Relaxed crystal structures

TbZnSn (P63/mmc), relaxed in r2SCAN:
{"group": "P6_3/mmc", "cell": {"a": 4.46, "c": 16.099}, "sites": [["Tb", "2a", 0, 0, 0], ["Tb", "2b", 0, 0, 0.25], ["Zn", "4f", "1/3", "2/3", 0.161], ["Sn", "4f", "1/3", "2/3", 0.6146]]}

NiIr2Sn3 (P-6m2), relaxed in r2SCAN:
{"group": "P-6m2", "cell": {"a": 4.302, "c": 13.321}, "sites": [["Ni", "2g", 0, 0, 0.2259], ["Ir", "2h", "1/3", "2/3", 0.1078], ["Ir", "2i", "2/3", "1/3", 0.3941], ["Sn", "1a", 0, 0, 0], ["Sn", "1b", 0, 0, 0.5], ["Sn", "2h", "1/3", "2/3", 0.3227], ["Sn", "2i", "2/3", "1/3", 0.1767]]}

Ir2Sn3 (P63/mmc), relaxed in r2SCAN:
{"group": "P6_3/mmc", "cell": {"a": 4.231, "c": 13.314}, "sites": [["Sn", "2b", 0, 0, 0.25], ["Ir", "4f", "1/3", "2/3", 0.1455], ["Sn", "4f", "1/3", "2/3", 0.9329]]}

LiIr2Sn3 (P63/mmc), relaxed in r2SCAN:
{"group": "P6_3/mmc", "cell": {"a": 4.396, "c": 12.952}, "sites": [["Li", "2a", 0, 0, 0], ["Sn", "2b", 0, 0, 0.25], ["Ir", "4f", "1/3", "2/3", 0.1417], ["Sn", "4f", "1/3", "2/3", 0.9228]]}

LiPt2Sn3 (P63/mmc), relaxed in r2SCAN:
{"group": "P6_3/mmc", "cell": {"a": 4.542, "c": 12.813}, "sites": [["Li", "2a", 0, 0, 0], ["Sn", "2b", 0, 0, 0.25], ["Pt", "4f", "1/3", "2/3", 0.1367], ["Sn", "4f", "1/3", "2/3", 0.9176]]}

LiPt2In2Sn (P63/mmc), relaxed in r2SCAN:
{"group": "P6_3/mmc", "cell": {"a": 4.462, "c": 12.996}, "sites": [["Li", "2a", 0, 0, 0], ["Sn", "2b", 0, 0, 0.25], ["Pt", "4f", "1/3", "2/3", 0.142], ["In", "4f", "1/3", "2/3", 0.9226]]}

LiIr2Ga2Sn (P63/mmc), relaxed in r2SCAN:
{"group": "P6_3/mmc", "cell": {"a": 4.165, "c": 12.556}, "sites": [["Li", "2a", 0, 0, 0], ["Sn", "2b", 0, 0, 0.25], ["Ir", "4f", "1/3", "2/3", 0.133], ["Ga", "4f", "1/3", "2/3", 0.9281]]}

LiIr2SnGe2 (P63/mmc), relaxed in r2SCAN:
{"group": "P6_3/mmc", "cell": {"a": 4.165, "c": 12.627}, "sites": [["Li", "2a", 0, 0, 0], ["Sn", "2b", 0, 0, 0.25], ["Ir", "4f", "1/3", "2/3", 0.1327], ["Ge", "4f", "1/3", "2/3", 0.9277]]}

LiIr2SnGe2 (P63/mmc), relaxed in PBEsol:
{"group": "P6_3/mmc", "cell": {"a": 4.158, "c": 12.537}, "sites": [["Li", "2a", 0, 0, 0], ["Sn", "2b", 0, 0, 0.25], ["Ir", "4f", "1/3", "2/3", 0.1337], ["Ge", "4f", "1/3", "2/3", 0.9273]]}

LiLuIr2Sn2 (P63/mmc), relaxed in PBEsol:
{"group": "P6_3/mmc", "cell": {"a": 4.513, "c": 12.376}, "sites": [["Li", "2a", 0, 0, 0], ["Lu", "2b", 0, 0, 0.25], ["Ir", "4f", "1/3", "2/3", 0.1305], ["Sn", "4f", "1/3", "2/3", 0.9097]]}

LiIr2SnSi2 (P63/mmc), relaxed in r2SCAN:
{"group": "P6_3/mmc", "cell": {"a": 4.06, "c": 12.527}, "sites": [["Li", "2a", 0, 0, 0], ["Sn", "2b", 0, 0, 0.25], ["Ir", "4f", "1/3", "2/3", 0.1262], ["Si", "4f", "1/3", "2/3", 0.9319]]}
